Relaxed structures: C2/m NbAs2(20-1) on C2/m TaAs2(20-1)

2 cells of NbAs2(20-1) on 2 of TaAs2(20-1), with [010] along [010]; the film is strained by +0.1% and −0.8% in the plane and +0.4% along its normal. The learned potential PET-MAD placed the film on the substrate, for up to three pairs of terminations. DFT then relaxed up to 6 Å on each side of the interface, with the rest of the substrate held and the rest of the film rigid, and the same atoms of each slab alone.

The interface (48 As, 12 Nb and 12 Ta atoms), relaxed in r2SCAN+rVV10:
72
Lattice="-6.8122 0 0 -1.7031 -6.8015 0 0 0 40.32" pbc="T T F"
As -5.108 -0.664 7.227
As -1.702 -0.664 7.227
As -5.108 -4.424 7.431
As -1.702 -4.424 7.431
Ta -6.815 -2.541 8.112
Ta -3.409 -2.541 8.112
Ta -5.11 -6.531 9.145
Ta -1.704 -6.531 9.145
As -6.814 -4.592 9.748
As -3.408 -4.592 9.748
As -5.108 -1.692 10.01
As -1.702 -1.692 10.01
As -5.109 -6.798 11.871
As -1.703 -6.798 11.871
As -6.812 -3.907 12.091
As -3.406 -3.907 12.091
Ta -5.109 -1.956 12.691
Ta -1.703 -1.956 12.691
Ta -6.812 -5.959 13.794
Ta -3.406 -5.959 13.794
As -5.109 -4.008 14.394
As -1.703 -4.008 14.394
As -6.813 -1.112 14.611
As -3.407 -1.112 14.611
As -6.812 -6.231 16.506
As -3.406 -6.231 16.506
As -5.111 -3.337 16.728
As -1.705 -3.337 16.728
Ta -6.812 -1.385 17.326
Ta -3.406 -1.385 17.326
Ta -5.109 -5.388 18.427
Ta -1.703 -5.388 18.427
As -6.81 -3.438 19.03
As -3.404 -3.438 19.03
As -5.109 -0.544 19.245
As -1.703 -0.544 19.245
As -5.108 -5.662 21.14
As -1.702 -5.662 21.14
As -6.814 -2.773 21.37
As -3.408 -2.773 21.37
Nb -5.108 -0.824 21.965
Nb -1.702 -0.824 21.965
Nb -6.812 -4.823 23.071
Nb -3.406 -4.823 23.071
As -5.106 -2.876 23.672
As -1.7 -2.876 23.672
As -5.109 -6.784 23.897
As -1.703 -6.783 23.897
As -6.811 -5.096 25.798
As -3.405 -5.096 25.797
As -5.109 -2.207 26.014
As -1.703 -2.207 26.014
Nb -6.812 -0.259 26.618
Nb -3.406 -0.259 26.618
Nb -5.109 -4.255 27.728
Nb -1.703 -4.255 27.728
As -6.812 -2.307 28.331
As -3.406 -2.307 28.331
As -6.812 -6.216 28.55
As -3.406 -6.216 28.55
As -5.11 -4.497 30.437
As -1.704 -4.497 30.437
As -6.811 -1.639 30.672
As -3.405 -1.639 30.672
Nb -6.812 -6.489 31.253
Nb -3.406 -6.489 31.253
Nb -6.811 -3.658 32.355
Nb -3.405 -3.658 32.355
As -5.112 -1.757 32.966
As -1.706 -1.757 32.966
As -5.111 -5.553 33.142
As -1.705 -5.553 33.142

The strained slab of C2/m NbAs2(20-1) alone (24 As and 12 Nb atoms), relaxed in r2SCAN+rVV10:
36
Lattice="-6.8122 0 0 -1.7031 -6.8015 0 0 0 25.6" pbc="T T F"
As -5.104 -5.683 6.796
As -1.698 -5.683 6.796
As -6.816 -2.714 6.965
As -3.41 -2.714 6.965
Nb -5.106 -0.801 7.608
Nb -1.7 -0.801 7.608
Nb -6.809 -4.819 8.714
Nb -3.403 -4.819 8.714
As -5.102 -2.856 9.24
As -1.696 -2.856 9.24
As -5.106 -6.775 9.513
As -1.7 -6.775 9.513
As -6.808 -5.079 11.425
As -3.402 -5.079 11.425
As -5.106 -2.191 11.641
As -1.7 -2.191 11.641
Nb -6.809 -0.243 12.244
Nb -3.403 -0.243 12.244
Nb -5.106 -4.238 13.354
Nb -1.7 -4.238 13.354
As -6.809 -2.29 13.957
As -3.402 -2.29 13.957
As -6.809 -6.199 14.177
As -3.403 -6.199 14.177
As -5.107 -4.48 16.063
As -1.701 -4.48 16.063
As -6.808 -1.623 16.298
As -3.402 -1.623 16.298
Nb -6.809 -6.472 16.88
Nb -3.403 -6.472 16.88
Nb -6.808 -3.641 17.981
Nb -3.402 -3.641 17.981
As -5.109 -1.74 18.592
As -1.703 -1.74 18.592
As -5.108 -5.537 18.768
As -1.702 -5.537 18.768
